Relaxed point defects in Ba3AgTeClO6 (P21/m)

Each is one defect in a periodic cell, named by the atoms that it adds and removes. Nearby atoms may have rearranged, and its site needn't be the most stable one. Unless it was free, the lattice is the bulk crystal's, which may come from another functional.

Cl in place of one O atom (Ag8Ba24Cl9O47Te8, charge +1), loosely relaxed in r2SCAN:
96
Lattice="12.096 0 -0.0487 2.9683 0 12.3392 6.048 -11.9743 -0.0243" pbc="T T T"
Cl 6.037 -10.477 0.932
Cl 9.05 -7.469 0.985
Cl 15.035 -7.461 0.968
Cl 3.001 -1.511 1.008
Cl 8.983 -1.519 0.992
O 12.058 -10.479 2.015
O 6.077 -4.485 2.026
O 12.132 -4.496 2.001
Ba 12.048 -1.625 2.046
Ba 9.156 -10.476 2.107
Ba 14.957 -10.477 2.094
Ba 6.005 -7.358 2.071
Ba 12.051 -7.458 2.178
Ba 2.942 -4.487 2.229
Ba 8.988 -4.492 2.207
Ba 6.003 -1.521 2.206
O 7.335 -11.814 3.697
O 16.779 -11.811 3.663
O 7.339 -9.143 3.699
O 16.782 -9.14 3.668
O 10.663 -3.109 3.847
O 13.429 -11.854 3.945
O 13.434 -9.099 3.94
O 4.616 -5.876 3.876
O 10.667 -5.864 3.885
O 4.612 -3.12 3.915
O 10.691 -11.854 3.958
Te 12.059 -10.475 3.97
Te 18.111 -10.478 3.98
O 10.697 -9.094 3.952
O 7.354 -5.877 4.007
O 13.407 -5.856 4.021
Te 5.983 -4.492 3.98
Te 12.032 -4.487 3.955
O 7.352 -3.119 4.043
O 13.4 -3.098 3.984
Ag 8.985 -7.523 4.135
Ag 15.107 -7.514 4.096
Ag 9.06 -1.466 4.126
Ag 2.937 -1.454 4.154
O 18.129 -10.48 5.823
O 12.07 -10.472 5.88
O 5.88 -4.528 5.889
O 11.927 -4.452 5.865
Ba 12.059 -7.453 6.145
Ba 15.083 -4.491 6.143
Ba 14.98 -10.477 6.212
Ba 6.012 -7.376 6.233
Ba 9.035 -4.488 6.169
Ba 12.065 -1.605 6.209
Ba 6.009 -1.53 6.17
Ba 9.174 -10.477 6.259
O 9.172 -7.511 6.445
O 15.246 -7.512 6.416
O 9.204 -1.47 6.441
O 3.114 -1.472 6.47
Ag 18.13 -10.479 8.193
Ag 6.035 -4.471 8.247
Ag 12.083 -4.513 8.225
Ag 12.078 -10.479 8.251
O 13.744 -8.859 8.273
O 7.676 -8.839 8.312
Te 15.124 -7.489 8.331
O 7.7 -6.089 8.273
O 13.764 -6.107 8.251
O 7.716 -2.879 8.271
O 13.746 -2.895 8.255
O 7.695 -0.126 8.295
O 13.722 -0.146 8.29
O 10.412 -8.872 8.444
O 16.479 -8.871 8.421
Te 9.06 -7.476 8.36
O 10.442 -6.118 8.419
O 16.505 -6.122 8.392
O 4.392 -2.865 8.44
O 10.456 -2.861 8.421
Te 3.01 -1.507 8.385
Te 9.076 -1.494 8.355
O 4.362 -0.11 8.462
O 10.43 -0.111 8.451
Ba 15.091 -10.478 10.13
Ba 12.115 -7.486 10.111
Ba 18.16 -7.487 10.105
Ba 9.054 -4.483 10.138
Ba 15.102 -4.499 10.113
Ba 6.065 -1.498 10.133
Ba 12.111 -1.498 10.132
Ba 9.016 -10.478 10.158
O 15.016 -7.465 10.275
O 8.96 -7.439 10.303
O 8.962 -1.519 10.299
O 15.013 -1.54 10.28
Cl 18.027 -10.479 11.236
Cl 12.136 -10.479 11.26
Cl 6.044 -4.484 11.348
Cl 12.092 -4.498 11.328

Cl in place of one Ag atom (Ag7Ba24Cl9O48Te8, charge -2), loosely relaxed in r2SCAN:
96
Lattice="12.096 0 -0.0487 2.9683 0 12.3392 6.048 -11.9743 -0.0243" pbc="T T T"
Cl 8.962 -7.476 0.938
Cl 2.936 -1.498 0.906
Cl 9.101 -1.523 0.903
Cl 14.803 -7.393 1.014
O 12.227 -10.451 1.891
O 12.027 -4.576 1.909
O 6.189 -4.697 1.961
Ba 6.053 -1.39 1.99
Ba 8.921 -10.485 2.13
Ba 15.126 -10.424 2.081
Ba 11.963 -7.478 2.071
Ba 2.88 -4.497 2.109
Ba 8.959 -4.497 2.127
O 6.129 -10.782 2.165
Ba 12.057 -1.488 2.151
Ba 5.997 -7.428 2.311
O 4.637 -3.031 3.448
O 10.679 -11.842 3.662
O 10.665 -9.092 3.695
Te 12.038 -10.458 3.834
O 16.744 -9.171 3.849
O 7.339 -3.069 3.812
O 10.647 -3.108 3.773
O 13.394 -3.149 3.814
O 13.406 -11.831 3.929
O 13.328 -5.902 3.935
O 10.59 -5.839 3.881
O 4.513 -5.733 3.868
Te 11.998 -4.495 3.867
Te 5.936 -4.408 3.879
O 16.74 -11.911 4.049
Te 18.122 -10.549 4.002
O 7.383 -9.152 3.961
O 13.403 -9.078 3.956
Ag 8.999 -1.479 4.012
Ag 8.963 -7.459 4.096
Ag 3.034 -1.545 4.102
O 7.415 -11.917 4.198
Ag 15.089 -7.495 4.164
O 7.268 -5.789 4.237
O 11.82 -10.48 5.737
O 5.666 -4.093 5.741
O 11.962 -4.394 5.773
O 18.066 -10.421 5.893
Ba 12.03 -7.541 6.035
Ba 15 -4.511 6.087
Ba 9.044 -4.444 6.068
Ba 6.02 -1.418 6.088
Ba 8.942 -10.582 6.164
Ba 15.221 -10.511 6.155
Ba 12.043 -1.452 6.165
O 9.241 -7.858 6.343
Ba 6.059 -7.696 6.285
O 3.042 -1.719 6.42
O 8.969 -1.595 6.361
O 15.418 -7.236 6.458
O 7.78 -6.106 7.908
O 13.723 -8.789 8.009
Ag 5.949 -4.653 7.964
Ag 12.042 -10.455 8.068
O 10.527 -6.199 8.051
Ag 12.057 -4.531 8.125
Te 9.099 -7.508 8.216
O 7.597 -0.155 8.236
O 10.337 -0.17 8.236
O 13.723 -0.247 8.17
O 7.706 -8.835 8.344
Te 15.142 -7.484 8.348
O 13.824 -6.056 8.342
O 7.609 -2.909 8.31
O 10.357 -2.907 8.317
Te 2.989 -1.613 8.327
Te 8.983 -1.53 8.273
O 4.383 -0.252 8.274
O 16.45 -8.888 8.354
O 13.7 -2.967 8.355
O 10.427 -8.905 8.547
O 4.332 -2.998 8.485
O 16.539 -6.187 8.751
Ba 8.957 -10.625 9.964
Ba 15.012 -10.496 9.979
Ba 12.07 -7.479 10.043
Ba 9.007 -4.516 10.002
Ba 12.017 -1.466 9.977
O 9.025 -7.122 10.084
Ba 6 -1.543 10.051
Ba 18.258 -7.688 10.154
Ba 15.081 -4.512 10.189
O 8.957 -1.487 10.223
O 15.049 -1.5 10.231
O 14.839 -7.698 10.271
Cl 17.739 -10.662 11.23
Cl 12.05 -10.502 11.231
Cl 6.085 -4.533 11.264
Cl 11.997 -4.477 11.257
Cl 8.243 -9.009 12.309

Cl in place of one Ba atom (Ag8Ba23Cl9O48Te8, charge -3), loosely relaxed in r2SCAN:
96
Lattice="12.096 0 -0.0487 2.9683 0 12.3392 6.048 -11.9743 -0.0243" pbc="T T T"
Cl 9.065 -7.512 0.968
Cl 15.172 -7.511 1.011
Cl 3.017 -1.466 0.994
Cl 9.126 -1.468 1.036
O 12.204 -4.446 1.837
O 6.159 -4.531 1.86
O 6.102 -10.479 2.145
O 12.169 -10.477 2.071
Ba 12.116 -7.577 2.093
Ba 2.957 -4.479 2.099
Ba 9.007 -4.5 2.076
Ba 6.068 -1.401 2.118
Ba 12.109 -1.411 2.139
Ba 6.061 -7.566 2.161
Ba 9.007 -10.476 2.265
Ba 15.107 -10.476 2.31
O 10.714 -5.876 3.618
O 4.666 -3.102 3.64
O 4.635 -5.86 3.719
O 10.684 -3.118 3.699
O 13.442 -5.864 3.839
Te 6.007 -4.483 3.809
Te 12.056 -4.495 3.786
O 10.707 -11.869 3.86
O 10.706 -9.086 3.859
O 7.367 -5.871 3.901
O 7.394 -3.114 3.865
O 13.416 -3.107 3.876
O 16.783 -11.86 3.963
Te 12.048 -10.476 4.009
Te 18.149 -10.476 4.039
O 16.781 -9.093 3.958
O 7.412 -11.858 4.084
O 13.433 -11.85 4.058
O 7.411 -9.09 4.077
O 13.431 -9.1 4.056
Ag 9.067 -7.474 4.138
Ag 15.099 -7.476 4.127
Ag 3.019 -1.503 4.167
Ag 9.051 -1.501 4.15
O 5.876 -4.46 5.719
O 11.927 -4.519 5.696
O 11.9 -10.474 5.903
O 18.072 -10.471 5.946
Ba 12.09 -7.472 6.144
Ba 6.021 -7.416 6.108
Ba 15.075 -4.587 6.064
Ba 9.029 -4.392 6.086
Ba 12.07 -1.563 6.085
Ba 6.044 -1.507 6.167
Ba 15.164 -10.475 6.261
O 9.387 -7.067 6.346
O 15.37 -7.525 6.448
O 3.344 -1.917 6.373
Ba 9.036 -10.476 6.48
O 9.323 -1.455 6.471
O 7.653 -8.496 7.915
O 13.704 -0.484 7.89
O 7.854 -5.796 8.123
Ag 6.025 -4.563 8.14
Ag 12.073 -4.416 8.118
O 13.903 -3.184 8.101
O 13.683 -8.865 8.163
O 10.456 -8.654 8.196
Te 9.108 -7.276 8.237
O 13.819 -6.141 8.202
O 7.775 -2.84 8.228
O 4.41 -0.326 8.218
O 7.636 -0.116 8.186
Ag 11.887 -10.477 8.324
Ag 18.348 -10.478 8.34
Te 3.061 -1.704 8.263
Te 15.129 -7.555 8.365
Te 9.083 -1.423 8.389
O 16.412 -11.95 8.493
O 16.41 -9 8.497
O 10.544 -5.962 8.498
O 4.495 -3.018 8.529
O 16.567 -6.284 8.571
O 10.523 -2.691 8.594
Ba 14.81 -10.477 10.113
Ba 18.335 -7.804 10.142
Ba 12.02 -7.508 10.074
O 8.906 -7.204 10.15
Ba 15.1 -4.587 10.106
Ba 9.054 -4.392 10.129
O 14.952 -1.771 10.126
Ba 5.974 -1.471 10.097
Ba 12.288 -1.175 10.168
O 14.832 -7.565 10.295
O 8.786 -1.412 10.319
Cl 7.91 -10.475 10.506
Cl 11.953 -10.478 11.342
Cl 6.06 -4.562 11.312
Cl 12.105 -4.418 11.29
Cl 17.155 -10.477 11.838

Cl in place of one Te atom (Ag8Ba24Cl9O48Te7, charge -1), loosely relaxed in r2SCAN:
96
Lattice="12.096 0 -0.0487 2.9683 0 12.3392 6.048 -11.9743 -0.0243" pbc="T T T"
Cl 15.085 -7.524 0.94
Cl 8.998 -1.477 0.936
Cl 9.063 -7.496 0.955
Cl 2.97 -1.477 0.996
O 6.022 -10.463 1.521
O 12.162 -4.685 1.949
O 12.245 -10.475 1.964
O 6.196 -4.276 1.961
Ba 12.097 -7.518 2.109
Ba 8.981 -4.494 2.117
Ba 6.007 -1.456 2.135
Ba 15.278 -10.505 2.187
Ba 6.056 -7.812 2.153
Ba 2.903 -4.485 2.151
Ba 12.041 -1.162 2.19
Ba 8.753 -10.471 2.269
O 4.67 -5.909 3.578
O 10.658 -3.11 3.672
O 10.684 -11.828 3.814
O 10.721 -9.071 3.803
Te 12.073 -10.468 3.888
O 10.629 -5.86 3.885
O 7.393 -5.843 3.929
Te 5.98 -4.507 3.875
Te 12.017 -4.483 3.875
O 4.58 -3.149 3.857
O 13.395 -3.121 3.889
O 13.417 -11.882 4.014
O 13.477 -9.105 4.002
O 16.74 -9.125 4.056
O 7.543 -8.913 4.129
Ag 15.133 -7.45 4.062
Ag 9.072 -7.448 4.115
O 13.37 -5.875 4.077
Ag 8.985 -1.569 4.09
Ag 2.972 -1.491 4.135
O 10.475 -0.052 4.055
O 7.411 -11.894 4.156
Cl 18.052 -10.448 4.198
O 7.316 -3.102 4.154
O 11.938 -10.459 5.813
O 18.04 -10.47 5.787
O 5.738 -4.683 5.777
O 11.856 -4.347 5.791
Ba 12.052 -1.488 6.045
Ba 9.046 -10.473 6.134
Ba 15.05 -10.511 6.061
Ba 6.067 -7.473 6.097
Ba 12.112 -7.507 6.091
Ba 9.059 -4.519 6.149
Ba 15.068 -4.456 6.119
Ba 6.016 -1.462 6.126
O 15.227 -7.334 6.398
O 9.113 -1.689 6.449
O 9.294 -7.558 6.484
O 3.201 -1.439 6.496
Ag 6.042 -4.476 8.078
Ag 12.08 -4.489 8.112
Ag 12.062 -10.471 8.152
Ag 18.138 -10.483 8.215
O 13.765 -8.839 8.183
O 7.735 -6.124 8.233
O 13.766 -2.864 8.23
O 7.681 -0.15 8.22
O 7.713 -8.879 8.318
O 16.513 -8.846 8.289
Te 15.141 -7.463 8.304
O 13.768 -6.08 8.343
O 10.432 -0.137 8.282
O 13.735 -0.109 8.291
Te 9.093 -7.511 8.389
Te 3.025 -1.471 8.404
Te 9.059 -1.523 8.352
O 10.466 -6.135 8.491
O 16.499 -6.089 8.479
O 7.694 -2.907 8.454
O 10.423 -2.892 8.525
O 4.405 -2.842 8.498
O 10.438 -8.884 8.604
O 4.372 -0.09 8.587
Ba 15.096 -10.474 10.054
Ba 12.173 -7.495 10.111
Ba 18.171 -7.488 10.059
Ba 15.108 -4.45 10.121
Ba 6.083 -1.479 10.145
Ba 12.108 -1.49 10.081
Ba 9.055 -4.539 10.177
O 15.052 -7.582 10.251
O 8.902 -7.438 10.332
O 14.962 -1.523 10.3
O 9.006 -1.356 10.295
Ba 9.066 -10.482 10.363
Cl 18.057 -10.476 11.232
Cl 12.176 -10.476 11.329
Cl 6.04 -4.491 11.311
Cl 12.106 -4.488 11.274

Cl in place of one Te atom (Ag8Ba24Cl9O48Te7, charge -3), loosely relaxed in r2SCAN:
96
Lattice="12.096 0 -0.0487 2.9683 0 12.3392 6.048 -11.9743 -0.0243" pbc="T T T"
Cl 9.01 -7.443 0.842
Cl 8.972 -1.523 0.811
Cl 15.209 -7.562 0.933
Cl 2.847 -1.496 0.978
O 5.987 -10.442 1.645
O 12.403 -10.503 1.937
Ba 12.161 -7.706 1.906
O 6.153 -4.619 1.97
O 12.339 -4.109 1.96
Ba 5.909 -1.34 1.989
Ba 2.887 -4.564 2.057
Ba 8.908 -4.441 2.141
Ba 15.322 -10.624 2.263
Ba 8.631 -10.38 2.333
Ba 6.119 -7.685 2.304
Ba 11.947 -1.277 2.306
O 10.786 -5.924 3.197
O 4.408 -3.172 3.517
O 10.636 -11.802 3.664
O 10.791 -9.072 3.653
O 13.424 -5.97 3.674
Te 12.059 -4.594 3.823
O 6.98 -2.809 3.848
Te 12.05 -10.486 3.872
O 4.681 -5.91 3.909
Te 5.873 -4.388 3.889
O 16.722 -9.096 4.041
O 10.631 -3.342 3.994
O 7.422 -11.955 4.131
O 13.331 -11.871 4.114
Cl 18.034 -10.423 4.102
O 13.484 -9.157 4.088
O 7.748 -8.544 4.14
Ag 15.099 -7.492 4.11
Ag 9.311 -7.181 4.052
Ag 8.787 -1.783 4.053
Ag 2.953 -1.548 4.118
O 10.273 -0.364 4.059
O 7.399 -5.474 4.279
O 13.357 -3.277 4.374
O 11.757 -5.112 5.678
O 11.721 -10.456 5.793
O 18.019 -10.46 5.807
O 5.565 -4.097 5.776
Ba 15.155 -10.695 5.971
Ba 8.952 -10.381 6.036
Ba 6.202 -7.501 6.014
Ba 11.95 -1.391 5.957
Ba 12.174 -7.68 6.105
Ba 15.066 -4.462 6.128
Ba 5.965 -1.399 6.109
Ba 9.143 -4.539 6.233
O 15.289 -7.275 6.443
O 9.349 -7.49 6.537
O 8.948 -1.696 6.527
O 3.177 -1.38 6.49
Ag 12.111 -4.482 7.883
Ag 6.061 -4.502 7.974
Ag 12.088 -10.482 8.106
Ag 18.14 -10.466 8.168
O 13.815 -8.831 8.188
O 13.746 -2.852 8.23
O 7.777 -8.875 8.319
Te 15.19 -7.449 8.336
O 7.767 -6.11 8.317
O 10.397 -0.166 8.272
O 13.724 -0.072 8.315
O 16.562 -8.829 8.351
Te 9.147 -7.491 8.427
O 13.815 -6.065 8.403
Te 9.026 -1.562 8.416
Te 3.006 -1.443 8.384
O 7.643 -0.179 8.38
O 10.399 -2.943 8.492
O 4.371 -2.83 8.482
O 10.515 -8.852 8.618
O 10.485 -6.085 8.601
O 16.534 -6.072 8.574
O 7.674 -2.943 8.621
O 4.367 -0.079 8.598
Ba 15.124 -10.477 10.031
Ba 12.1 -1.503 10.035
Ba 12.221 -7.476 10.111
Ba 18.222 -7.498 10.073
Ba 15.112 -4.405 10.129
Ba 6.018 -1.49 10.174
Ba 9.074 -10.463 10.323
O 15.066 -7.608 10.295
Ba 9.087 -4.549 10.25
O 14.944 -1.516 10.284
O 8.93 -7.481 10.367
O 9.096 -1.401 10.36
Cl 18.081 -10.489 11.256
Cl 6.045 -4.52 11.271
Cl 12.142 -4.479 11.274
Cl 12.209 -10.473 11.358

Cl in place of one Te atom (Ag8Ba24Cl9O48Te7, charge -2, atomic moments summing to 0.9 μB), loosely relaxed in r2SCAN:
96
Lattice="12.096 0 -0.0487 2.9683 0 12.3392 6.048 -11.9743 -0.0243" pbc="T T T"
Cl 8.992 -7.485 0.835
Cl 15.206 -7.551 0.937
Cl 2.843 -1.459 0.946
Cl 9.022 -1.499 0.865
O 12.35 -10.486 1.938
Ba 12.142 -7.671 1.915
O 5.962 -10.443 1.969
O 6.075 -4.8 1.961
O 12.277 -4.129 1.964
Ba 5.937 -1.308 1.953
Ba 2.889 -4.532 2.092
Ba 8.898 -4.471 2.062
Ba 15.281 -10.569 2.286
Ba 8.73 -10.398 2.337
Ba 6.107 -7.606 2.373
Ba 11.992 -1.348 2.355
O 10.722 -5.917 3.246
O 4.555 -3.06 3.424
O 7.218 -2.983 3.593
O 10.664 -11.786 3.723
O 10.822 -9.054 3.732
O 13.368 -5.965 3.694
Te 12.008 -4.582 3.838
Te 12.088 -10.484 3.885
Te 5.909 -4.39 3.86
O 13.38 -11.906 4.033
Cl 18.052 -10.444 3.998
O 13.542 -9.183 4.044
O 16.705 -9.06 4.041
O 4.549 -5.757 4.037
O 10.57 -3.297 3.964
O 7.765 -8.664 4.124
Ag 15.085 -7.466 4.118
Ag 9.257 -7.229 4.058
Ag 8.848 -1.703 4.121
Ag 3.002 -1.592 4.106
O 10.312 -0.281 4.118
O 1.448 -0.029 4.106
O 7.314 -5.639 4.268
O 13.32 -3.258 4.352
O 11.693 -5.079 5.677
O 5.71 -3.928 5.721
O 11.856 -10.473 5.805
O 18.081 -10.461 5.876
Ba 15.236 -10.585 6.046
Ba 8.914 -10.422 6.028
Ba 12.052 -1.301 6.042
Ba 12.127 -7.669 6.118
Ba 6.166 -7.649 6.078
Ba 15.116 -4.468 6.131
Ba 9.058 -4.521 6.222
Ba 5.981 -1.314 6.179
O 9.256 -7.461 6.487
O 15.295 -7.304 6.456
O 8.965 -1.679 6.521
O 3.1 -1.462 6.471
Ag 6.031 -4.543 7.912
Ag 12.093 -4.45 7.852
Ag 12.105 -10.471 8.146
Ag 18.129 -10.479 8.204
O 13.8 -8.832 8.206
O 7.764 -8.874 8.301
O 7.73 -6.114 8.338
O 13.719 -2.859 8.297
O 10.391 -0.164 8.316
O 13.735 -0.096 8.3
O 16.543 -8.83 8.378
Te 9.127 -7.478 8.384
Te 15.17 -7.451 8.352
O 13.803 -6.066 8.394
Te 9.021 -1.554 8.422
Te 3.006 -1.482 8.374
O 7.643 -0.173 8.379
O 10.511 -8.837 8.495
O 10.461 -6.075 8.532
O 4.357 -2.875 8.464
O 10.395 -2.924 8.516
O 4.394 -0.125 8.477
O 16.521 -6.074 8.588
O 7.665 -2.935 8.58
Ba 15.1 -10.482 10.065
Ba 12.172 -7.47 10.095
Ba 18.218 -7.491 10.084
Ba 12.088 -1.501 10.064
Ba 9.089 -10.474 10.152
Ba 9.061 -4.549 10.233
Ba 15.101 -4.426 10.151
Ba 6.009 -1.508 10.163
O 15.044 -7.595 10.309
O 8.978 -7.506 10.328
O 15.013 -1.487 10.275
O 9.059 -1.41 10.374
Cl 12.103 -4.47 11.243
Cl 12.143 -10.477 11.333
Cl 18.123 -10.493 11.257
Cl 6.032 -4.513 11.292

Ag in place of one O atom (Ag9Ba24Cl8O47Te8, charge +1), loosely relaxed in r2SCAN:
96
Lattice="12.096 0 -0.0487 2.9683 0 12.3392 6.048 -11.9743 -0.0243" pbc="T T T"
Cl 8.934 -7.468 0.943
Cl 15.066 -7.501 0.941
Cl 9.046 -1.555 0.93
Cl 2.975 -1.495 1.053
O 11.605 -10.906 1.995
Ba 15.202 -10.563 2.045
O 5.995 -10.491 1.989
Ba 11.943 -7.337 2.002
O 6.004 -4.53 1.961
O 12.076 -4.503 1.983
Ba 8.99 -10.401 2.143
Ba 5.96 -7.511 2.129
Ba 6.071 -1.553 2.115
Ba 12.026 -1.519 2.105
Ba 2.937 -4.567 2.187
Ba 8.99 -4.504 2.177
O 13.364 -9.156 3.139
O 13.501 -11.845 3.782
Te 12.106 -10.424 3.834
O 10.722 -8.998 3.825
O 10.658 -3.09 3.842
Ag 2.922 -1.575 3.843
O 16.797 -11.915 3.897
O 7.433 -11.828 3.939
Te 18.099 -10.489 3.894
O 16.701 -9.145 3.893
O 4.584 -5.909 3.899
O 7.331 -5.929 3.895
O 10.64 -5.824 3.931
Te 5.976 -4.55 3.911
Te 12.024 -4.466 3.931
O 4.613 -3.147 3.891
O 13.388 -3.095 3.939
O 7.336 -9.079 3.951
O 13.392 -5.839 3.976
O 7.363 -3.18 3.969
Ag 14.868 -7.679 4.081
Ag 9.04 -7.482 4.179
Ag 9.019 -1.483 4.156
Ag 4.507 -0.028 5.229
O 12.733 -9.856 5.629
O 18.072 -10.486 5.827
O 5.942 -4.589 5.846
O 11.973 -4.411 5.847
Ba 5.806 -7.404 6.092
Ba 15.083 -4.501 6.078
Ba 12.11 -1.492 6.105
Ba 15.221 -10.526 6.203
Ba 12.071 -7.369 6.191
Ba 9.156 -4.587 6.203
Ba 8.575 -10.049 6.312
Ba 6.444 -1.998 6.329
O 14.992 -7.467 6.389
O 3.324 -1.437 6.389
O 9.249 -1.733 6.526
O 8.644 -7.335 6.565
Ag 11.836 -10.729 7.359
O 13.9 -2.814 8.124
O 10.319 -8.812 8.209
O 16.399 -6.108 8.246
Ag 12.115 -4.439 8.207
O 13.879 -0.056 8.191
Ag 18.106 -10.459 8.258
O 16.399 -8.863 8.283
Te 15.021 -7.491 8.311
O 10.351 -6.065 8.308
O 13.665 -6.093 8.337
Ag 6.052 -4.579 8.272
Te 3.154 -1.428 8.325
O 7.781 -0.197 8.274
O 13.663 -8.858 8.39
O 4.546 -2.792 8.407
Te 9.164 -1.55 8.447
O 10.521 -0.166 8.377
Te 8.983 -7.426 8.469
O 7.803 -2.949 8.49
O 7.615 -8.821 8.6
O 10.536 -2.897 8.648
O 4.516 -0.047 8.566
O 7.65 -6.071 8.779
Ba 15.134 -4.457 10.028
Ba 15.039 -10.493 10.09
Ba 12.045 -7.511 10.075
Ba 17.977 -7.484 10.131
Ba 12.259 -1.478 10.095
Ba 9.128 -10.429 10.185
Ba 6.142 -1.461 10.187
O 15.09 -1.479 10.213
O 15.116 -7.434 10.262
Ba 9.12 -4.5 10.325
O 9.274 -7.527 10.387
O 9.05 -1.396 10.379
Cl 18.122 -10.488 11.221
Cl 12.098 -10.45 11.297
Cl 12.212 -4.509 11.3
Cl 5.994 -4.466 11.351

Ag in place of one O atom (Ag9Ba24Cl8O47Te8, charge +3), relaxed in r2SCAN:
96
Lattice="12.096 0 -0.0487 2.9683 0 12.3392 6.048 -11.9743 -0.0243" pbc="T T T"
Cl 15.114 -7.481 0.902
Cl 9.035 -1.531 0.923
Cl 8.975 -7.498 0.996
Cl 2.954 -1.511 1.088
Ba 12.058 -7.13 1.702
O 12.05 -4.452 1.944
Ba 15.214 -10.551 1.985
O 5.934 -10.495 1.98
O 5.916 -4.513 1.955
Ba 6.025 -1.697 1.975
O 11.396 -11.083 2.096
Ba 8.803 -10.488 2.095
Ba 5.957 -7.511 2.121
Ba 9.062 -4.513 2.15
Ba 12.057 -1.593 2.122
Ba 3.03 -4.497 2.181
O 13.199 -9.108 2.993
Te 12.087 -10.399 3.727
O 13.202 -11.948 3.843
O 16.678 -11.94 3.813
O 10.744 -5.963 3.822
O 7.397 -5.931 3.763
O 13.475 -5.895 3.769
O 7.325 -11.871 3.943
Te 17.997 -10.519 3.885
O 16.59 -9.179 3.853
Te 6.037 -4.568 3.897
Te 12.086 -4.544 3.905
O 7.422 -3.179 3.852
O 13.445 -3.151 3.92
O 7.228 -9.096 3.974
O 4.642 -5.911 3.963
O 10.699 -3.193 3.964
O 4.696 -3.13 3.997
O 10.438 -9.501 4.058
Ag 14.899 -7.655 4.076
Ag 9.074 -7.548 4.086
Ag 8.994 -1.511 4.07
Ag 2.988 -1.52 4.328
O 12.592 -9.985 5.556
O 17.938 -10.548 5.805
O 6.174 -4.637 5.82
O 12.111 -4.637 5.815
Ba 15.056 -4.631 6.036
Ba 5.88 -7.415 6.115
Ba 11.981 -1.541 6.08
Ba 8.481 -10.175 6.201
Ba 12.013 -7.403 6.241
Ba 9.142 -4.588 6.157
Ba 6.367 -2.028 6.189
Ba 15.179 -10.526 6.262
Ag 11.178 -11.345 6.357
O 14.868 -7.545 6.427
O 8.753 -7.357 6.446
O 3.619 -0.892 6.417
O 9.177 -1.629 6.452
O 13.96 -2.698 7.729
O 16.407 -6.095 8.149
Ag 18.087 -10.46 8.239
O 10.321 -8.849 8.151
Ag 6.031 -4.542 8.241
Ag 12.163 -4.391 8.161
O 13.874 -0.012 8.247
O 16.382 -8.858 8.308
Te 15.037 -7.462 8.346
O 10.386 -6.089 8.275
O 4.55 -2.73 8.273
Te 3.163 -1.369 8.291
O 7.74 -0.172 8.283
Te 8.996 -7.445 8.363
O 13.668 -6.075 8.386
O 7.79 -2.944 8.399
Te 9.126 -1.533 8.38
O 10.474 -0.136 8.363
O 7.59 -8.803 8.457
O 10.53 -2.875 8.484
Ag 12.131 -10.387 8.593
O 13.669 -8.82 8.554
O 7.671 -6.065 8.602
O 4.489 -0.023 8.797
Ba 15.158 -4.407 9.985
Ba 12.217 -1.475 10.049
Ba 18.035 -7.45 10.092
O 14.95 -1.692 10.127
Ba 15.125 -10.516 10.152
Ba 9.045 -10.365 10.201
Ba 12.012 -7.394 10.155
Ba 9.109 -4.494 10.217
Ba 6.156 -1.525 10.195
O 9.214 -7.546 10.298
O 15.2 -7.351 10.289
O 9.054 -1.454 10.325
Cl 18.121 -10.487 11.219
Cl 12.132 -10.45 11.345
Cl 6.014 -4.47 11.335
Cl 12.209 -4.447 11.285

Ag in place of one O atom (Ag9Ba24Cl8O47Te8, charge -1), loosely relaxed in r2SCAN:
96
Lattice="12.096 0 -0.0487 2.9683 0 12.3392 6.048 -11.9743 -0.0243" pbc="T T T"
Ag 6.049 -10.472 0.895
Cl 15.084 -7.477 0.94
Cl 9.008 -7.471 0.953
Cl 2.964 -1.509 0.968
Cl 9.038 -1.505 0.965
O 12.098 -10.477 1.99
O 6.139 -4.614 2.003
O 12.17 -4.369 1.98
Ba 12.057 -7.571 2.073
Ba 6.011 -1.411 2.095
Ba 9.107 -10.481 2.231
Ba 15.006 -10.475 2.207
Ba 2.901 -4.505 2.194
Ba 8.955 -4.474 2.172
Ba 12.066 -1.625 2.248
Ba 6.015 -7.358 2.278
O 10.65 -5.943 3.606
O 4.606 -3.04 3.615
O 13.365 -5.973 3.845
O 10.711 -11.858 3.923
O 16.667 -11.945 3.873
Te 18.109 -10.481 3.896
O 10.704 -9.104 3.927
O 16.664 -9.022 3.887
Te 12.008 -4.597 3.927
Te 5.96 -4.387 3.948
O 7.319 -3.012 3.881
O 7.475 -11.956 3.966
O 13.429 -11.843 3.975
Te 12.057 -10.478 3.97
O 13.421 -9.108 3.976
O 7.468 -9.003 4.005
O 4.588 -5.751 3.973
O 10.638 -3.23 3.966
Ag 15.075 -7.456 4.116
Ag 9.036 -7.424 4.109
Ag 2.989 -1.57 4.135
Ag 9.025 -1.526 4.127
O 7.324 -5.743 4.208
O 13.375 -3.244 4.178
O 18.073 -10.499 5.801
O 11.828 -4.833 5.818
O 5.764 -4.151 5.838
O 12.014 -10.481 5.888
Ba 9.036 -10.483 6.103
Ba 15.116 -10.483 6.131
Ba 12.078 -7.56 6.143
Ba 6.039 -7.532 6.14
Ba 12.079 -1.457 6.114
Ba 9.043 -4.48 6.192
Ba 15.085 -4.502 6.169
Ba 6.028 -1.425 6.168
O 9.224 -7.399 6.441
O 15.251 -7.401 6.458
O 9.184 -1.56 6.478
O 3.157 -1.505 6.462
Ag 6.028 -4.501 8.125
Ag 12.076 -4.487 8.11
Ag 12.084 -10.478 8.233
Ag 18.144 -10.474 8.174
O 13.76 -8.851 8.247
O 7.708 -8.833 8.212
O 13.732 -2.89 8.235
O 13.745 -0.14 8.235
Te 9.076 -7.448 8.339
O 7.69 -6.084 8.299
O 7.703 -0.132 8.286
O 16.501 -8.854 8.393
O 10.463 -8.812 8.397
Te 15.131 -7.475 8.366
O 13.765 -6.094 8.359
O 7.714 -2.888 8.38
Te 3.02 -1.525 8.362
Te 9.078 -1.504 8.386
O 10.444 -0.122 8.412
O 10.425 -6.063 8.512
O 16.497 -6.103 8.51
O 4.372 -2.911 8.484
O 10.447 -2.874 8.511
O 4.405 -0.159 8.454
Ba 9.047 -10.467 10.04
Ba 15.099 -10.476 10.107
Ba 12.114 -7.48 10.113
Ba 18.193 -7.494 10.088
Ba 15.092 -4.476 10.144
Ba 6.059 -1.508 10.132
Ba 12.138 -1.491 10.108
Ba 9.045 -4.49 10.176
O 8.934 -7.499 10.276
O 15.018 -7.549 10.315
O 14.982 -1.535 10.252
O 8.979 -1.443 10.337
Cl 12.164 -10.479 11.279
Cl 18.034 -10.479 11.257
Cl 6.034 -4.497 11.342
Cl 12.087 -4.488 11.321
